Relaxed structures: Pm-3m CoAl(111) on Fm-3m Au(111)

7 cells of CoAl(111) on 13 of Au(111), with [3-1-2] along [3-41]; the film is strained by −0.5% and −0.5% in the plane and +0.4% along its normal. The learned potential PET-MAD placed the film on the substrate, for up to three pairs of terminations. DFT then relaxed up to 6 Å on each side of the interface, with the rest of the substrate held and the rest of the film rigid, and the same atoms of each slab alone.

The strained slab of Pm-3m CoAl(111) alone (56 Al and 56 Co atoms), relaxed in r2SCAN+rVV10:
112
Lattice="-2.9074 10.0714 0 -7.2684 -7.5535 0 0 0 25.6" pbc="T T F"
Co -6.218 -5.518 6.775
Co -8.502 -2.28 6.776
Co -4.556 -1.922 6.775
Co -6.84 1.316 6.775
Co -2.896 1.676 6.775
Co -5.179 4.912 6.775
Co -3.518 8.51 6.776
Al -6.428 -3.239 7.418
Al -8.712 -0.001 7.417
Al -4.767 0.357 7.418
Al -0.822 0.718 7.417
Al -7.051 3.595 7.418
Al -3.105 3.955 7.418
Al -5.39 7.192 7.418
Co -4.351 -4.198 8.243
Co -6.636 -0.961 8.243
Co -2.69 -0.601 8.242
Co -8.92 2.277 8.242
Co -4.974 2.636 8.243
Co -1.028 2.996 8.242
Co -3.313 6.233 8.242
Al -6.221 -5.517 9.076
Al -8.505 -2.28 9.076
Al -4.559 -1.92 9.076
Al -6.843 1.317 9.076
Al -2.898 1.676 9.076
Al -5.182 4.914 9.076
Al -3.521 8.51 9.076
Co -6.427 -3.241 9.902
Co -8.712 -0.003 9.902
Co -4.766 0.356 9.902
Co -0.82 0.716 9.902
Co -7.05 3.594 9.902
Co -3.105 3.953 9.902
Co -5.389 7.19 9.902
Al -4.351 -4.2 10.682
Al -6.636 -0.963 10.682
Al -2.69 -0.603 10.682
Al -8.92 2.275 10.682
Al -4.974 2.634 10.682
Al -1.028 2.994 10.682
Al -3.313 6.231 10.682
Co -6.22 -5.519 11.523
Co -8.505 -2.282 11.523
Co -4.559 -1.922 11.523
Co -6.843 1.315 11.523
Co -2.897 1.675 11.523
Co -5.182 4.912 11.523
Co -3.52 8.509 11.523
Al -6.428 -3.241 12.331
Al -8.712 -0.004 12.331
Al -4.766 0.356 12.331
Al -0.821 0.716 12.331
Al -7.051 3.593 12.331
Al -3.105 3.953 12.331
Al -5.389 7.19 12.331
Co -4.351 -4.2 13.147
Co -6.635 -0.963 13.147
Co -2.69 -0.603 13.147
Co -8.92 2.275 13.147
Co -4.974 2.634 13.147
Co -1.028 2.994 13.147
Co -3.313 6.231 13.147
Al -6.22 -5.52 13.951
Al -8.504 -2.283 13.951
Al -4.559 -1.923 13.951
Al -6.843 1.314 13.951
Al -2.897 1.674 13.951
Al -5.182 4.911 13.951
Al -3.52 8.508 13.951
Co -6.428 -3.241 14.757
Co -8.712 -0.003 14.757
Co -4.766 0.356 14.757
Co -0.821 0.716 14.757
Co -7.051 3.594 14.757
Co -3.105 3.953 14.757
Co -5.389 7.191 14.757
Al -4.351 -4.2 15.579
Al -6.636 -0.963 15.579
Al -2.69 -0.603 15.579
Al -8.92 2.275 15.579
Al -4.974 2.634 15.579
Al -1.028 2.994 15.579
Al -3.313 6.231 15.579
Co -6.221 -5.518 16.349
Co -8.505 -2.281 16.349
Co -4.559 -1.921 16.349
Co -6.843 1.316 16.349
Co -2.898 1.676 16.349
Co -5.182 4.913 16.349
Co -3.521 8.51 16.349
Al -6.428 -3.241 17.275
Al -8.713 -0.004 17.275
Al -4.767 0.356 17.275
Al -0.821 0.715 17.275
Al -7.051 3.593 17.275
Al -3.106 3.952 17.275
Al -5.39 7.19 17.275
Co -4.349 -4.2 17.948
Co -6.634 -0.963 17.948
Co -2.688 -0.603 17.948
Co -8.918 2.274 17.948
Co -4.973 2.634 17.948
Co -1.027 2.994 17.948
Co -3.311 6.231 17.948
Al -6.22 -5.519 18.795
Al -8.504 -2.282 18.795
Al -4.558 -1.922 18.795
Al -6.843 1.315 18.795
Al -2.897 1.675 18.795
Al -5.181 4.912 18.795
Al -3.52 8.509 18.795

The interface (56 Al, 65 Au and 56 Co atoms), relaxed in r2SCAN+rVV10:
177
Lattice="-2.9074 10.0714 0 -7.2684 -7.5535 0 0 0 38.4" pbc="T T F"
Au -7.267 -5.878 7.407
Au -5.813 -3.36 7.407
Au -7.267 -0.842 7.407
Au -4.359 -0.842 7.407
Au -1.452 -0.842 7.407
Au -8.721 1.676 7.407
Au -5.813 1.676 7.407
Au -2.906 1.676 7.407
Au -7.267 4.194 7.407
Au -4.359 4.194 7.407
Au -1.452 4.194 7.407
Au -5.813 6.711 7.407
Au -2.906 6.711 7.407
Au -5.814 -5.04 9.835
Au -7.268 -2.522 9.835
Au -4.361 -2.522 9.835
Au -8.722 -0.004 9.835
Au -5.814 -0.004 9.835
Au -2.907 -0.004 9.835
Au -7.268 2.514 9.835
Au -4.361 2.514 9.835
Au -1.454 2.514 9.835
Au -5.814 5.032 9.835
Au -2.907 5.032 9.835
Au -4.361 7.549 9.835
Au -2.907 10.067 9.835
Au -7.268 -4.196 12.206
Au -4.361 -4.196 12.206
Au -8.722 -1.679 12.206
Au -5.815 -1.679 12.206
Au -2.907 -1.679 12.206
Au -7.268 0.839 12.206
Au -4.361 0.839 12.206
Au -1.454 0.839 12.206
Au -8.722 3.357 12.206
Au -5.815 3.357 12.206
Au -2.907 3.357 12.206
Au -4.361 5.875 12.206
Au -2.907 8.393 12.206
Au -7.261 -5.882 14.382
Au -5.751 -3.286 14.545
Au -1.593 -0.943 14.518
Au -8.675 1.603 14.543
Au -2.976 1.687 14.547
Au -7.096 4.115 14.505
Au -1.446 4.37 14.505
Au -4.292 4.242 14.621
Au -5.792 6.648 14.615
Au -2.943 6.739 14.621
Au -7.255 -0.817 14.904
Au -4.373 -0.849 14.898
Au -5.787 1.659 14.897
Au -5.74 -5.244 16.612
Au -0.206 0.049 16.629
Au -1.297 2.68 16.618
Au -4.061 -2.859 17.073
Au -6.873 -2.734 17.12
Au -9.151 -0.102 17.079
Au -2.905 0.431 17.113
Au -7.645 2.292 17.117
Au -4.226 2.935 17.066
Au -5.806 0.004 17.301
Au -6.231 4.571 18.036
Au -2.301 4.892 18.025
Au -4.545 8.128 18.022
Al -5.506 -4.403 18.947
Al -2.148 2.46 18.947
Al -7.585 -1.169 18.961
Al -3.917 -0.965 18.956
Al -9.771 1.916 18.952
Al -5.919 2.109 18.955
Al -4.354 5.867 19.018
Co -7.541 -3.57 19.798
Co -3.527 -3.239 19.788
Co -1.856 0.281 19.79
Co -8.035 3.279 19.786
Co -4.151 3.591 19.788
Co -2.487 7.189 19.794
Co -5.81 -0.004 19.962
Al -7.266 -5.881 20.478
Al -5.635 -2.281 20.587
Al -7.87 0.979 20.586
Al -3.926 1.286 20.583
Al -6.216 4.559 20.644
Al -2.293 4.916 20.643
Al -4.564 8.136 20.641
Co -5.411 -4.553 21.389
Co -7.695 -1.311 21.423
Co -3.738 -0.986 21.422
Co -9.947 1.92 21.39
Co -5.998 2.278 21.422
Co -2.073 2.614 21.39
Co -4.358 5.869 21.441
Al -7.482 -3.602 22.204
Al -3.537 -3.243 22.216
Al -1.858 0.346 22.201
Al -8.09 3.242 22.201
Al -4.143 3.583 22.217
Al -2.484 7.198 22.218
Al -5.81 -0.005 22.272
Co -7.264 -5.88 23.022
Co -5.609 -2.29 23.056
Co -7.888 0.965 23.055
Co -3.929 1.311 23.054
Co -6.226 4.555 23.061
Co -2.284 4.909 23.062
Co -4.561 8.146 23.061
Al -5.402 -4.562 23.845
Al -9.962 1.922 23.845
Al -2.066 2.629 23.844
Al -7.683 -1.323 23.853
Al -3.731 -0.966 23.852
Al -6.015 2.278 23.852
Al -4.356 5.871 23.861
Co -7.47 -3.6 24.675
Co -3.525 -3.24 24.675
Co -5.809 -0.003 24.675
Co -1.863 0.357 24.675
Co -8.094 3.235 24.675
Co -4.148 3.594 24.675
Co -2.486 7.191 24.675
Al -7.263 -5.878 25.491
Al -5.601 -2.281 25.491
Al -7.886 0.957 25.491
Al -3.94 1.316 25.491
Al -6.224 4.553 25.491
Al -2.279 4.913 25.491
Al -4.563 8.15 25.491
Co -5.393 -4.558 26.288
Co -7.678 -1.321 26.288
Co -3.732 -0.962 26.288
Co -9.962 1.916 26.288
Co -6.016 2.276 26.288
Co -2.071 2.635 26.288
Co -4.355 5.873 26.288
Al -7.471 -3.6 27.124
Al -3.525 -3.24 27.124
Al -5.809 -0.003 27.124
Al -1.864 0.357 27.124
Al -8.094 3.235 27.124
Al -4.148 3.594 27.124
Al -2.487 7.191 27.124
Co -7.263 -5.877 27.894
Co -5.601 -2.28 27.894
Co -7.885 0.957 27.894
Co -3.94 1.317 27.894
Co -6.224 4.554 27.894
Co -2.279 4.913 27.894
Co -4.563 8.151 27.894
Al -5.394 -4.559 28.726
Al -7.678 -1.322 28.726
Al -3.733 -0.962 28.726
Al -9.963 1.916 28.726
Al -6.017 2.275 28.726
Al -2.071 2.635 28.726
Al -4.356 5.872 28.726
Co -7.47 -3.599 29.548
Co -3.524 -3.24 29.548
Co -5.808 -0.003 29.548
Co -1.863 0.357 29.548
Co -8.093 3.235 29.548
Co -4.147 3.594 29.548
Co -2.486 7.191 29.548
Al -7.263 -5.877 30.395
Al -5.601 -2.28 30.395
Al -7.886 0.957 30.395
Al -3.94 1.317 30.395
Al -6.224 4.554 30.395
Al -2.279 4.913 30.395
Al -4.563 8.151 30.395
Co -5.394 -4.559 31.014
Co -7.678 -1.322 31.014
Co -3.733 -0.962 31.014
Co -9.963 1.916 31.014
Co -6.017 2.275 31.014
Co -2.071 2.635 31.014
Co -4.356 5.872 31.014

The strained slab of Pm-3m CoAl(111) alone (56 Al and 56 Co atoms), relaxed in r2SCAN+rVV10:
112
Lattice="-2.9074 10.0714 0 -7.2684 -7.5535 0 0 0 25.6" pbc="T T F"
Al -5.393 -4.562 6.735
Al -7.677 -1.325 6.735
Al -3.732 -0.965 6.735
Al -9.962 1.912 6.735
Al -6.016 2.272 6.735
Al -2.07 2.631 6.735
Al -4.355 5.869 6.735
Co -7.469 -3.601 7.636
Co -3.523 -3.241 7.636
Co -5.808 -0.004 7.636
Co -1.862 0.356 7.636
Co -8.092 3.233 7.636
Co -4.146 3.593 7.636
Co -2.485 7.19 7.636
Al -7.261 -5.882 8.287
Al -5.6 -2.285 8.286
Al -7.884 0.952 8.286
Al -3.938 1.312 8.286
Al -6.223 4.549 8.286
Al -2.277 4.909 8.286
Al -4.561 8.146 8.286
Co -5.392 -4.562 9.228
Co -7.676 -1.325 9.228
Co -3.73 -0.966 9.228
Co -9.96 1.912 9.228
Co -6.015 2.272 9.228
Co -2.069 2.631 9.228
Co -4.353 5.869 9.228
Al -7.469 -3.604 9.999
Al -3.524 -3.244 9.999
Al -5.808 -0.007 9.999
Al -1.862 0.353 9.999
Al -8.092 3.23 9.999
Al -4.147 3.59 9.999
Al -2.485 7.187 9.999
Co -7.262 -5.883 10.836
Co -5.6 -2.286 10.836
Co -7.885 0.951 10.836
Co -3.939 1.311 10.836
Co -6.223 4.548 10.836
Co -2.278 4.908 10.836
Co -4.562 8.145 10.836
Al -5.394 -4.564 11.631
Al -7.678 -1.327 11.631
Al -3.732 -0.967 11.631
Al -9.963 1.91 11.631
Al -6.017 2.27 11.631
Al -2.071 2.63 11.631
Al -4.356 5.867 11.631
Co -7.471 -3.605 12.457
Co -3.525 -3.245 12.457
Co -5.809 -0.008 12.457
Co -1.864 0.351 12.457
Co -8.094 3.229 12.457
Co -4.148 3.589 12.457
Co -2.487 7.186 12.457
Al -7.263 -5.883 13.273
Al -5.602 -2.286 13.273
Al -7.886 0.951 13.273
Al -3.941 1.311 13.273
Al -6.225 4.548 13.273
Al -2.279 4.908 13.273
Al -4.563 8.145 13.273
Co -5.394 -4.564 14.071
Co -7.678 -1.327 14.071
Co -3.732 -0.967 14.071
Co -9.962 1.91 14.071
Co -6.017 2.27 14.071
Co -2.071 2.63 14.071
Co -4.355 5.867 14.071
Al -7.471 -3.605 14.907
Al -3.525 -3.245 14.907
Al -5.81 -0.008 14.907
Al -1.864 0.351 14.907
Al -8.094 3.229 14.907
Al -4.148 3.589 14.907
Al -2.487 7.186 14.907
Co -7.263 -5.883 15.676
Co -5.602 -2.286 15.676
Co -7.886 0.951 15.676
Co -3.94 1.311 15.676
Co -6.225 4.548 15.676
Co -2.279 4.908 15.676
Co -4.563 8.145 15.676
Al -5.394 -4.564 16.508
Al -7.679 -1.327 16.508
Al -3.733 -0.968 16.508
Al -9.963 1.91 16.508
Al -6.017 2.27 16.508
Al -2.072 2.629 16.508
Al -4.356 5.867 16.508
Co -7.47 -3.605 17.33
Co -3.525 -3.245 17.33
Co -5.809 -0.008 17.33
Co -1.863 0.352 17.33
Co -8.093 3.229 17.33
Co -4.147 3.589 17.33
Co -2.486 7.186 17.33
Al -7.263 -5.883 18.177
Al -5.602 -2.286 18.177
Al -7.886 0.951 18.177
Al -3.941 1.311 18.177
Al -6.225 4.548 18.177
Al -2.279 4.908 18.177
Al -4.564 8.145 18.177
Co -5.394 -4.564 18.796
Co -7.679 -1.327 18.796
Co -3.733 -0.967 18.796
Co -9.963 1.91 18.796
Co -6.018 2.27 18.796
Co -2.072 2.629 18.796
Co -4.356 5.867 18.796
